Relaxed structures: P21/c MoO2(100) on Pnma TaVO5(100)

3 cells of MoO2(100) on 2 of TaVO5(100), with [001] along [010]; the film is strained by −1.7% and −4.8% in the plane and +2.8% along its normal. The learned potential PET-MAD placed the film on the substrate, for up to three pairs of terminations. DFT then relaxed up to 6 Å on each side of the interface, with the rest of the substrate held and the rest of the film rigid, and the same atoms of each slab alone.

The interface (36 Mo, 152 O, 16 Ta and 16 V atoms), relaxed in r2SCAN+rVV10:
220
Lattice="5.5396 0 0 0 13.9023 0 0 0 53.76" pbc="T T F"
O 4.163 6.663 7.355
O 4.163 13.614 7.355
V 4.144 0.295 8.814
V 4.144 7.246 8.814
O 0.03 1.33 9.04
O 2.696 1.305 9.012
O 0.03 8.281 9.04
O 2.696 8.257 9.012
O 4.145 5.915 9.983
O 4.145 12.866 9.983
Ta 1.382 2.151 10.12
Ta 1.382 9.102 10.12
O 0.051 3.513 10.543
O 2.739 3.493 10.524
O 2.739 10.444 10.524
O 0.051 10.465 10.543
Ta 4.153 4.487 11.277
Ta 4.153 11.439 11.277
O 1.392 1.106 11.622
O 1.392 8.057 11.622
O 2.74 5.681 12.272
O 5.529 5.711 12.282
O 2.74 12.632 12.272
O 5.529 12.662 12.282
V 1.376 6.563 12.591
V 1.376 13.514 12.591
O 4.152 3.55 13.06
O 4.152 10.501 13.06
O 1.385 0.178 14.184
O 1.385 7.129 14.184
V 4.155 3.281 14.769
V 4.155 10.232 14.769
O 0.007 2.395 15.158
O 2.763 2.395 15.158
O 0.007 9.347 15.158
O 2.763 9.347 15.158
O 4.155 4.744 15.653
O 4.155 11.696 15.653
Ta 1.385 1.099 15.913
Ta 1.385 8.05 15.913
O 0 0 16.607
O 2.77 0 16.607
O 0 6.951 16.607
O 2.77 6.951 16.607
Ta 4.155 5.852 17.3
Ta 4.155 12.804 17.3
O 1.385 2.207 17.559
O 1.385 9.158 17.559
O 2.777 4.556 18.056
O 5.533 4.556 18.056
O 2.777 11.507 18.056
O 5.533 11.507 18.056
V 1.385 3.67 18.444
V 1.385 10.622 18.444
O 4.155 6.773 19.029
O 4.155 13.724 19.029
O 1.385 3.298 20.127
O 1.385 10.249 20.127
V 4.155 0.195 20.712
V 4.155 7.146 20.712
O 0.007 1.08 21.101
O 2.763 1.08 21.101
O 0.007 8.031 21.101
O 2.763 8.031 21.101
O 4.155 5.682 21.597
O 4.155 12.634 21.597
Ta 1.385 2.377 21.856
Ta 1.385 9.328 21.856
O 0 3.476 22.55
O 2.77 3.476 22.55
O 0 10.427 22.55
O 2.77 10.427 22.55
Ta 4.155 4.574 23.243
Ta 4.155 11.526 23.243
O 1.385 1.269 23.503
O 1.385 8.22 23.503
O 2.777 5.871 23.999
O 5.533 5.871 23.999
O 2.777 12.822 23.999
O 5.533 12.822 23.999
V 1.385 6.756 24.387
V 1.385 13.707 24.387
O 4.155 3.654 24.972
O 4.155 10.605 24.972
O 1.39 0.242 26.102
O 1.406 6.996 26.129
V 4.364 10.04 26.538
V 4.223 3.286 26.626
O 0.358 9.378 26.653
O 3.172 8.921 26.884
O 2.887 2.381 27.099
O 0.105 2.507 27.091
O 4.105 4.973 27.262
O 4.236 11.519 27.552
Ta 1.5 8.064 27.737
Ta 1.452 1.127 27.881
O 0.002 0.119 28.613
O 5.471 7.36 28.575
O 2.82 13.868 28.555
O 2.74 7.002 28.729
Ta 4.278 5.855 28.855
O 1.643 9.705 28.863
Ta 4.249 12.637 28.997
O 0.417 4.905 29.327
O 1.533 2.38 29.463
O 3.243 4.666 30.002
O 0.178 11.756 30.026
V 1.608 3.983 30.149
V 1.561 10.715 30.222
O 3.035 11.716 30.212
O 1.393 9.594 31.471
O 1.178 4.207 31.744
O 5.099 6.467 32.606
O 5.155 1.813 32.689
O 2.416 1.977 32.664
O 2.355 6.7 32.709
O 4.999 11.014 32.755
O 2.2 11.605 32.843
Mo 1.153 5.486 33.345
Mo 1.141 10.192 33.415
Mo 1.176 0.941 33.527
Mo 3.944 2.947 33.505
Mo 3.934 7.602 33.463
Mo 3.902 12.25 33.52
O 2.615 4.311 34.047
O 5.429 8.775 34.047
O 2.658 9.033 33.985
O 5.428 13.412 34.034
O 5.365 4.195 34.1
O 2.674 13.683 34.121
O 0.735 6.458 35.047
O 0.733 1.858 35.132
O 3.5 2.065 35.141
O 3.493 6.673 35.08
O 0.698 11.059 35.147
O 3.466 11.347 35.154
Mo 4.992 3.2 35.742
Mo 2.21 5.352 35.675
Mo 5.017 7.784 35.693
Mo 2.228 9.975 35.695
Mo 5.023 12.421 35.726
Mo 2.243 0.729 35.758
O 1.103 8.635 36.548
O 3.869 9.12 36.547
O 1.085 4.035 36.573
O 3.824 4.503 36.559
O 1.093 13.294 36.569
O 3.873 13.769 36.574
O 5.035 2.189 37.547
O 2.264 6.329 37.528
O 5.045 6.804 37.525
O 2.254 10.948 37.54
O 2.269 1.702 37.562
O 5.028 11.455 37.551
Mo 3.901 0.83 38.381
Mo 1.134 3.048 38.38
Mo 3.901 5.464 38.381
Mo 1.134 7.682 38.38
Mo 3.901 10.098 38.381
Mo 1.134 12.316 38.38
O 2.659 4.124 38.977
O 5.418 4.38 38.973
O 2.659 8.758 38.977
O 5.418 9.014 38.973
O 2.659 13.392 38.977
O 5.418 13.649 38.973
O 3.475 1.805 40.049
O 0.701 2.061 40.044
O 3.475 6.439 40.049
O 0.701 6.695 40.044
O 3.475 11.073 40.049
O 0.701 11.329 40.044
Mo 4.994 0.728 40.643
Mo 2.222 3.142 40.645
Mo 4.994 5.362 40.643
Mo 2.222 7.776 40.645
Mo 4.994 9.996 40.643
Mo 2.222 12.41 40.645
O 3.846 4.034 41.518
O 1.076 4.469 41.521
O 3.846 8.668 41.518
O 1.076 9.103 41.521
O 3.846 13.302 41.518
O 1.076 13.737 41.521
O 5.062 1.744 42.439
O 2.293 2.123 42.437
O 5.062 6.378 42.439
O 2.293 6.757 42.437
O 5.062 11.012 42.439
O 2.293 11.391 42.437
Mo 1.112 0.856 43.308
Mo 3.881 3.009 43.306
Mo 1.112 5.49 43.308
Mo 3.881 7.643 43.306
Mo 1.112 10.124 43.308
Mo 3.881 12.277 43.306
O 5.326 4.214 43.936
O 2.556 4.286 43.934
O 5.326 8.848 43.936
O 2.556 8.92 43.934
O 5.326 13.482 43.936
O 2.556 13.554 43.934
O 0.804 1.931 44.993
O 3.573 1.939 44.99
O 0.804 6.565 44.993
O 3.573 6.573 44.99
O 0.804 11.199 44.993
O 3.573 11.207 44.99
Mo 2.19 0.617 45.541
Mo 4.96 3.246 45.542
Mo 2.19 5.251 45.541
Mo 4.96 7.88 45.542
Mo 2.19 9.885 45.541
Mo 4.96 12.514 45.542
O 0.904 4.249 46.397
O 3.675 4.258 46.394
O 0.904 8.883 46.397
O 3.675 8.892 46.394
O 0.904 13.517 46.397
O 3.675 13.526 46.394

The strained slab of P21/c MoO2(100) alone (36 Mo and 72 O atoms), relaxed in r2SCAN+rVV10:
108
Lattice="5.5396 0 0 0 13.9023 0 0 0 26.88" pbc="T T F"
O 5.191 1.877 6.571
O 2.421 2.019 6.57
O 5.191 6.511 6.571
O 2.421 6.653 6.571
O 5.191 11.145 6.571
O 2.421 11.287 6.57
Mo 1.192 0.942 7.423
Mo 3.962 2.954 7.424
Mo 1.192 5.576 7.423
Mo 3.962 7.588 7.424
Mo 1.192 10.21 7.423
Mo 3.962 12.222 7.424
O 5.389 4.217 7.964
O 2.619 4.313 7.963
O 2.619 8.947 7.963
O 5.389 8.851 7.964
O 5.389 13.485 7.963
O 2.619 13.581 7.963
O 0.796 1.885 9.023
O 3.565 2.011 9.024
O 0.796 6.519 9.023
O 3.565 6.645 9.024
O 0.796 11.153 9.023
O 3.565 11.279 9.024
Mo 2.264 0.711 9.645
Mo 5.034 3.184 9.646
Mo 2.264 5.345 9.645
Mo 5.034 7.818 9.646
Mo 2.264 9.98 9.645
Mo 5.034 12.452 9.646
O 1.088 4.051 10.493
O 3.856 4.478 10.492
O 1.088 8.685 10.493
O 3.856 9.113 10.492
O 1.088 13.319 10.493
O 3.856 13.747 10.492
O 2.283 1.711 11.456
O 5.053 2.183 11.457
O 2.283 6.345 11.457
O 5.053 6.817 11.457
O 2.283 10.979 11.457
O 5.054 11.451 11.457
Mo 3.913 0.839 12.308
Mo 1.147 3.057 12.307
Mo 3.913 5.473 12.308
Mo 1.147 7.691 12.307
Mo 3.913 10.107 12.308
Mo 1.147 12.325 12.307
O 2.671 4.133 12.904
O 5.43 4.389 12.9
O 2.671 8.767 12.904
O 5.43 9.023 12.9
O 2.671 13.401 12.904
O 5.43 13.657 12.9
O 3.487 1.814 13.976
O 0.713 2.07 13.971
O 3.487 6.448 13.976
O 0.713 6.704 13.971
O 3.487 11.082 13.976
O 0.713 11.338 13.971
Mo 5.006 0.737 14.57
Mo 2.234 3.15 14.573
Mo 5.006 5.371 14.57
Mo 2.234 7.785 14.573
Mo 5.006 10.005 14.57
Mo 2.234 12.419 14.573
O 3.859 4.043 15.445
O 1.088 4.478 15.448
O 3.859 8.677 15.445
O 1.088 9.112 15.448
O 3.859 13.311 15.445
O 1.088 13.746 15.448
O 5.074 1.753 16.366
O 2.306 2.132 16.364
O 5.074 6.387 16.366
O 2.306 6.766 16.364
O 5.074 11.021 16.366
O 2.306 11.4 16.364
Mo 1.124 0.865 17.235
Mo 3.894 3.018 17.233
Mo 1.124 5.499 17.235
Mo 3.894 7.652 17.233
Mo 1.124 10.133 17.235
Mo 3.894 12.286 17.233
O 5.338 4.223 17.863
O 2.568 4.295 17.861
O 2.568 8.929 17.861
O 5.338 8.857 17.863
O 5.338 13.491 17.863
O 2.568 13.563 17.861
O 0.817 1.94 18.92
O 3.585 1.948 18.917
O 0.817 6.574 18.92
O 3.585 6.582 18.917
O 0.817 11.208 18.92
O 3.585 11.216 18.917
Mo 2.202 0.625 19.469
Mo 4.972 3.254 19.469
Mo 2.202 5.26 19.469
Mo 4.972 7.889 19.469
Mo 2.202 9.894 19.469
Mo 4.972 12.523 19.469
O 0.916 4.258 20.324
O 3.688 4.266 20.322
O 0.916 8.892 20.324
O 3.688 8.901 20.322
O 0.916 13.526 20.324
O 3.688 13.535 20.322
